Relaxed structures from a DFT study of the aqueous cleavage of the Si-Si bond of Si(OH)3-SiH3 (a cluster model of silicon) by F⁻; no further explicit waters

They can include metastable forms and fragments. Learned potentials proposed many of the starting structures.

The reactants' complex (1 F, 6 H, 3 O and 2 Si atoms, charge -1, singlet), relaxed in B3LYP-D4 in a continuum of water:
12
pbc="F F F"
O 1.703 1.359 -0.578
Si 0.411 0.706 0.238
O -0.377 2.112 0.641
O 0.867 -0.144 1.527
Si -0.911 -0.591 -1.208
F 0.173 -2.37 1.938
H 2.401 0.747 -0.855
H -1.156 2.031 1.211
H 0.535 -1.186 1.708
H -2.154 -1.054 -0.532
H -0.175 -1.797 -1.677
H -1.316 0.186 -2.413

The products' complex (1 F, 6 H, 3 O and 2 Si atoms, charge -1, singlet), relaxed in B3LYP-D4 in a continuum of water:
12
pbc="F F F"
O 0.321 -0.353 -2.271
Si 0.538 -1.416 -1.015
O 1.64 -1.102 0.044
O -0.989 -1.681 -0.409
Si -0.297 1.728 1.404
F 0.854 -2.77 -1.884
H 0.162 0.569 -2.023
H -0.811 0.477 2.011
H -1.026 -1.92 0.528
H -1.054 2.882 1.953
H 1.14 1.894 1.727
H -0.479 1.69 -0.067

An intermediate (1 F, 6 H, 3 O and 2 Si atoms, charge -1, singlet), relaxed in B3LYP-D4 in a continuum of water:
12
pbc="F F F"
O -1.061 -0.765 1.552
Si 0.046 0.021 0.538
O -0.711 1.573 0.759
O 1.492 0.522 1.269
Si -0.237 0.082 -1.799
F 0.822 -1.588 0.211
H -0.874 -1.712 1.632
H -0.755 1.861 1.684
H 2.148 -0.189 1.302
H -1.038 -1.084 -2.282
H -0.908 1.295 -2.359
H 1.076 -0.018 -2.506

An intermediate (1 F, 6 H, 3 O and 2 Si atoms, charge -1, singlet), relaxed in B3LYP-D4 in a continuum of water:
12
pbc="F F F"
O -1.111 -1.021 0.399
Si -1.551 0.296 -0.424
O -2.965 0.927 0.076
O -0.397 1.447 -0.456
Si 2.108 -0.926 0.39
F -1.892 -0.11 -1.948
H -0.094 -1.174 0.47
H -3.038 1.262 0.983
H 0.533 1.164 -0.35
H 3.06 -0.812 1.572
H 2.279 0.518 -0.114
H 3.069 -1.571 -0.599
